Relaxed point defects in Gd2MgIrO6 (P21/c)

Each is one defect in a periodic cell, named by the atoms that it adds and removes. Nearby atoms may have rearranged, and its site needn't be the most stable one. Unless it was free, the lattice is the bulk crystal's, which may come from another functional.

One interstitial He atom (Gd4HeIr2Mg2O12, net moment 26 μB), relaxed in r2SCAN with the lattice free:
21
Lattice="5.3405 -0.0059 -0.0233 -0.0064 5.8214 -0.0107 -0.0102 -0.0143 7.6371" pbc="T T T"
Ir 2.654 2.89 0.035
Mg 0.016 0.008 0.064
O 0.986 4.052 0.435
O 1.711 1.167 0.499
O 4.758 0.226 1.94
Gd 0.119 2.489 1.93
O 3.25 3.14 1.916
Gd 2.553 5.392 1.968
O 1.665 1.149 3.417
O 0.96 4.1 3.44
Mg 2.666 2.88 3.826
Ir -0.002 0.009 3.858
O 4.369 1.759 4.245
O 3.699 4.661 4.24
He 1.998 4.455 5.502
Gd 2.903 0.481 5.748
O 2.034 2.532 5.79
Gd 5.189 3.333 5.785
O 0.417 5.728 5.753
O 4.326 1.76 7.248
O 3.608 4.602 7.234
